Relaxed structures: P63/mmc NbSe2(0001) on Pnnm RuSb2(110)

11 cells of NbSe2(0001) on 4 of RuSb2(110), with [5-4-10] along [1-10]; the film is strained by +3.7% and −3.3% in the plane and +0.0% along its normal. The learned potential PET-MAD placed the film on the substrate, for up to three pairs of terminations. DFT then relaxed up to 6 Å on each side of the interface, with the rest of the substrate held and the rest of the film rigid, and the same atoms of each slab alone.

The interface (22 Nb, 40 Ru, 80 Sb and 44 Se atoms), relaxed in r2SCAN+rVV10:
186
Lattice="0 8.9645 0 -12.8049 0 0 0 0 48" pbc="T T F"
Sb -9.603 3.891 7.424
Sb -6.402 3.891 7.424
Sb -3.2 3.891 7.424
Sb 0.001 3.891 7.424
Sb -11.202 8.887 8.368
Sb -8.001 8.887 8.368
Sb -4.799 8.887 8.368
Sb -1.598 8.887 8.368
Ru -11.205 2.451 9.053
Ru -8.003 2.451 9.053
Ru -4.802 2.451 9.053
Ru -1.601 2.451 9.053
Ru -9.603 6.933 9.14
Ru -6.402 6.933 9.14
Ru -3.201 6.933 9.14
Ru 0 6.933 9.14
Sb -11.201 4.994 9.95
Sb -8 4.994 9.95
Sb -4.798 4.994 9.95
Sb -1.597 4.994 9.95
Sb -12.803 1.89 11.115
Sb -9.602 1.89 11.115
Sb -6.401 1.89 11.115
Sb -3.199 1.89 11.115
Sb -9.603 8.002 11.512
Sb -6.402 8.002 11.512
Sb -3.201 8.002 11.512
Sb 0 8.002 11.512
Sb -11.204 4.89 12.781
Sb -8.003 4.89 12.781
Sb -4.802 4.89 12.781
Sb -1.601 4.89 12.781
Ru -9.604 2.922 13.566
Ru -6.403 2.922 13.566
Ru -3.201 2.922 13.566
Ru 0 2.922 13.566
Ru -11.204 7.405 13.566
Ru -8.003 7.405 13.566
Ru -4.802 7.405 13.566
Ru -1.601 7.405 13.566
Sb -11.204 0.955 14.351
Sb -8.003 0.955 14.351
Sb -4.802 0.955 14.351
Sb -1.601 0.955 14.351
Sb -9.604 6.853 15.612
Sb -6.403 6.853 15.612
Sb -3.201 6.853 15.612
Sb 0 6.853 15.612
Sb -9.604 3.994 15.972
Sb -6.403 3.994 15.972
Sb -3.201 3.994 15.972
Sb 0 3.994 15.972
Sb -11.204 0.928 17.233
Sb -8.003 0.928 17.233
Sb -4.802 0.928 17.233
Sb -1.601 0.928 17.233
Ru -11.204 3.442 18.018
Ru -8.003 3.442 18.018
Ru -4.802 3.442 18.018
Ru -1.601 3.442 18.018
Ru -9.604 7.925 18.018
Ru -6.403 7.925 18.018
Ru -3.201 7.925 18.018
Ru 0 7.925 18.018
Sb -11.204 5.957 18.803
Sb -8.003 5.957 18.803
Sb -4.802 5.957 18.803
Sb -1.601 5.957 18.803
Sb -9.604 2.891 20.064
Sb -6.403 2.891 20.064
Sb -3.201 2.891 20.064
Sb 0 2.891 20.064
Sb -9.604 0.032 20.424
Sb -6.403 0.032 20.424
Sb -3.201 0.032 20.424
Sb 0 0.032 20.424
Sb -11.204 5.93 21.685
Sb -8.003 5.93 21.685
Sb -4.802 5.93 21.685
Sb -1.601 5.93 21.685
Ru -9.604 3.962 22.47
Ru -6.403 3.962 22.47
Ru -3.201 3.962 22.47
Ru 0 3.962 22.47
Ru -11.204 8.445 22.47
Ru -8.003 8.445 22.47
Ru -4.802 8.445 22.47
Ru -1.601 8.445 22.47
Sb -11.204 1.994 23.255
Sb -8.003 1.994 23.255
Sb -4.802 1.994 23.255
Sb -1.601 1.994 23.255
Sb -12.796 7.838 24.517
Sb -6.397 7.822 24.5
Sb -9.601 7.855 24.518
Sb -3.195 7.873 24.519
Sb -12.789 4.988 24.916
Sb -9.601 5 24.916
Sb -6.373 4.973 24.914
Sb -3.172 5.023 24.887
Sb -1.549 1.876 26.031
Sb -11.162 1.894 26.093
Sb -4.866 1.885 26.073
Sb -7.964 1.895 26.154
Ru -6.384 8.833 26.844
Ru -3.19 0.001 26.861
Ru -4.735 4.44 26.943
Ru -1.578 4.425 26.932
Ru -12.772 8.9 26.861
Ru -9.598 8.897 26.871
Ru -11.193 4.441 26.979
Ru -7.979 4.476 26.988
Sb -11.21 6.964 27.749
Sb -8.014 6.987 27.693
Sb -4.736 6.988 27.723
Sb -1.601 6.963 27.699
Sb -3.197 2.794 28.44
Sb -0.01 3.023 28.589
Sb -9.56 3.162 28.645
Sb -6.313 3.964 28.905
Se -1.52 0.574 31.012
Se -2.672 6.315 31.013
Se -11.978 7.115 31.039
Se -8.465 7.925 31.035
Se -4.978 8.734 30.995
Se -10.832 1.342 31.058
Se -7.3 2.17 31.099
Se -9.656 4.632 31.078
Se -6.174 5.483 31.14
Se -3.845 3.059 31.19
Se -0.32 3.865 31.174
Nb -12.398 0.085 32.719
Nb -8.885 0.874 32.727
Nb -0.773 5.88 32.731
Nb -10.031 6.649 32.707
Nb -6.525 7.507 32.72
Nb -3.05 8.239 32.712
Nb -5.369 1.578 32.756
Nb -1.861 2.403 32.758
Nb -11.159 3.221 32.758
Nb -7.755 4.091 32.765
Nb -4.16 5.062 32.773
Se -3.833 3.049 34.346
Se -0.33 3.88 34.321
Se -6.18 5.488 34.34
Se -1.508 0.555 34.425
Se -10.824 1.35 34.422
Se -7.325 2.193 34.395
Se -9.68 4.684 34.353
Se -2.655 6.329 34.426
Se -11.965 7.11 34.369
Se -8.477 7.913 34.384
Se -4.976 8.709 34.437
Se -6.938 0.223 37.39
Se -3.446 1.038 37.39
Se -12.758 1.853 37.39
Se -9.266 2.668 37.39
Se -5.774 3.483 37.39
Se -2.281 4.298 37.39
Se -11.594 5.113 37.39
Se -8.102 5.928 37.39
Se -4.61 6.743 37.39
Se -1.117 7.558 37.39
Se -10.43 8.373 37.39
Nb -8.881 0.734 39.034
Nb -5.388 1.549 39.034
Nb -1.896 2.364 39.034
Nb -11.209 3.179 39.034
Nb -7.717 3.994 39.034
Nb -4.224 4.809 39.034
Nb -0.732 5.623 39.034
Nb -10.045 6.438 39.034
Nb -6.552 7.253 39.034
Nb -3.06 8.068 39.034
Nb -12.373 8.883 39.034
Se -6.939 0.218 40.698
Se -3.446 1.033 40.698
Se -12.759 1.848 40.698
Se -9.267 2.663 40.698
Se -5.775 3.478 40.698
Se -2.282 4.293 40.698
Se -11.595 5.108 40.698
Se -8.103 5.923 40.698
Se -4.611 6.738 40.698
Se -1.118 7.553 40.698
Se -10.431 8.368 40.698

The strained slab of P63/mmc NbSe2(0001) alone (22 Nb and 44 Se atoms), relaxed in r2SCAN+rVV10:
66
Lattice="0 8.9645 0 -12.8049 0 0 0 0 23.04" pbc="T T F"
Se -1.45 0.551 6.747
Se -10.762 1.366 6.747
Se -7.27 2.181 6.747
Se -3.778 2.995 6.747
Se -0.286 3.811 6.747
Se -9.598 4.625 6.747
Se -6.106 5.44 6.747
Se -2.614 6.255 6.747
Se -11.927 7.07 6.747
Se -8.434 7.885 6.747
Se -4.942 8.7 6.747
Nb -12.308 0.037 8.413
Nb -8.816 0.852 8.413
Nb -5.323 1.667 8.413
Nb -1.831 2.482 8.413
Nb -11.144 3.297 8.413
Nb -7.652 4.112 8.413
Nb -4.159 4.927 8.413
Nb -0.667 5.742 8.413
Nb -9.98 6.557 8.413
Nb -6.487 7.372 8.413
Nb -2.995 8.187 8.413
Se -1.448 0.549 10.056
Se -10.76 1.364 10.056
Se -7.268 2.179 10.056
Se -3.776 2.994 10.056
Se -0.284 3.809 10.056
Se -9.596 4.624 10.056
Se -6.104 5.439 10.056
Se -2.612 6.254 10.056
Se -11.924 7.069 10.056
Se -8.432 7.884 10.056
Se -4.94 8.699 10.056
Se -6.901 0.207 12.985
Se -3.409 1.022 12.985
Se -12.722 1.837 12.985
Se -9.229 2.652 12.985
Se -5.737 3.467 12.985
Se -2.245 4.282 12.985
Se -11.557 5.097 12.985
Se -8.065 5.912 12.985
Se -4.573 6.727 12.985
Se -1.081 7.542 12.985
Se -10.394 8.357 12.985
Nb -8.844 0.718 14.629
Nb -5.352 1.533 14.629
Nb -1.86 2.348 14.629
Nb -11.172 3.163 14.629
Nb -7.68 3.978 14.629
Nb -4.188 4.792 14.629
Nb -0.696 5.607 14.629
Nb -10.008 6.422 14.629
Nb -6.516 7.237 14.629
Nb -3.024 8.052 14.629
Nb -12.336 8.867 14.629
Se -6.902 0.202 16.293
Se -3.41 1.017 16.293
Se -12.723 1.832 16.293
Se -9.23 2.647 16.293
Se -5.738 3.462 16.293
Se -2.246 4.277 16.293
Se -11.559 5.092 16.293
Se -8.066 5.907 16.293
Se -4.574 6.722 16.293
Se -1.082 7.537 16.293
Se -10.395 8.352 16.293
